Relaxed structures: Fm-3m Pt(100) on I4/mmm Ba2PbO4(001)

5 cells of Pt(100) on 2 of Ba2PbO4(001), with [031] along [1-10]; the film is strained by −2.0% and −2.0% in the plane and +3.1% along its normal. The learned potential PET-MAD placed the film on the substrate, for up to three pairs of terminations. DFT then relaxed up to 6 Å on each side of the interface, with the rest of the substrate held and the rest of the film rigid, and the same atoms of each slab alone.

The interface (Ba12O24Pb6Pt30), relaxed in r2SCAN+rVV10:
72
Lattice="4.3103 4.3103 0 -4.3103 4.3103 0 0 0 44.8" pbc="T T F"
O -0.006 4.314 7.278
O 4.304 4.314 7.278
Ba -2.156 6.464 7.495
Ba 2.155 6.463 7.495
Pb -0.002 0.002 9.405
O -0.011 2.157 9.395
O -2.158 4.306 9.397
Pb -0.002 4.312 9.405
O 2.152 4.306 9.397
O -0.011 6.467 9.395
Ba 2.148 2.151 11.328
Ba 2.148 6.462 11.328
O -0.002 0.007 11.562
O -0.002 4.317 11.562
O -2.155 2.155 13.861
O 2.155 2.155 13.861
Ba 0 0 14.104
Ba 0 4.31 14.104
Pb -2.155 2.155 16.022
O 0 2.155 16.022
Pb 2.155 2.155 16.022
O -2.155 4.31 16.022
O 2.155 4.31 16.022
O 0 6.466 16.022
Ba 0 0 17.939
Ba 0 4.31 17.939
O -2.155 2.155 18.183
O 2.155 2.155 18.183
O 0.231 4.278 20.462
O 4.046 4.33 20.469
Ba 2.15 2.229 20.732
Ba 2.163 6.382 20.728
O -2.193 4.305 22.562
Pb 0.003 4.301 22.614
Pb 4.29 4.305 22.661
O -0.01 6.484 22.803
O -0.024 2.122 22.853
O 2.172 4.301 23.013
Ba -2.189 2.217 24.643
Ba -2.17 6.374 24.672
O -3.864 4.268 25.13
O -0.683 4.486 25.946
Pt -3.826 4.139 27.124
Pt -0.227 5.864 27.38
Pt -1.132 3.182 27.46
Pt 2.292 4.922 27.561
Pt 1.434 2.357 27.654
Pt 1.433 6.718 29.401
Pt -0.297 1.492 29.498
Pt 0.581 4.124 29.549
Pt -2.023 4.926 29.486
Pt -1.091 7.511 29.472
Pt 1.445 2.358 31.502
Pt -1.158 3.236 31.487
Pt -3.738 4.079 31.491
Pt 2.318 4.961 31.496
Pt -0.27 5.82 31.5
Pt -0.28 1.503 33.509
Pt 3.169 3.227 33.509
Pt 0.583 4.089 33.509
Pt -2.004 4.951 33.509
Pt 1.445 6.675 33.509
Pt 1.444 2.365 35.53
Pt -1.142 3.227 35.53
Pt -3.728 4.089 35.53
Pt 2.306 4.951 35.53
Pt -0.28 5.813 35.53
Pt -0.28 1.504 37.502
Pt 3.169 3.228 37.502
Pt 0.582 4.09 37.502
Pt -2.004 4.952 37.502
Pt 1.444 6.676 37.502

The strained slab of Fm-3m Pt(100) alone (Pt30), relaxed in r2SCAN+rVV10:
30
Lattice="4.3103 4.3103 0 -4.3103 4.3103 0 0 0 23.04" pbc="T T F"
Pt 1.436 2.361 6.535
Pt -1.15 3.223 6.535
Pt -3.736 4.085 6.535
Pt 2.298 4.947 6.535
Pt -0.288 5.809 6.536
Pt -0.289 1.499 8.501
Pt 3.159 3.223 8.501
Pt 0.573 4.085 8.501
Pt -2.013 4.947 8.501
Pt 1.435 6.671 8.501
Pt 1.434 2.359 10.508
Pt -1.152 3.221 10.508
Pt -3.738 4.083 10.508
Pt 2.296 4.946 10.508
Pt -0.29 5.808 10.508
Pt -0.291 1.496 12.526
Pt 3.157 3.22 12.526
Pt 0.571 4.082 12.526
Pt -2.015 4.944 12.526
Pt 1.433 6.669 12.526
Pt 1.433 2.358 14.547
Pt -1.154 3.22 14.547
Pt -3.74 4.082 14.547
Pt 2.295 4.944 14.547
Pt -0.292 5.806 14.547
Pt -0.291 1.497 16.518
Pt 3.157 3.221 16.518
Pt 0.571 4.083 16.518
Pt -2.015 4.945 16.518
Pt 1.433 6.67 16.518
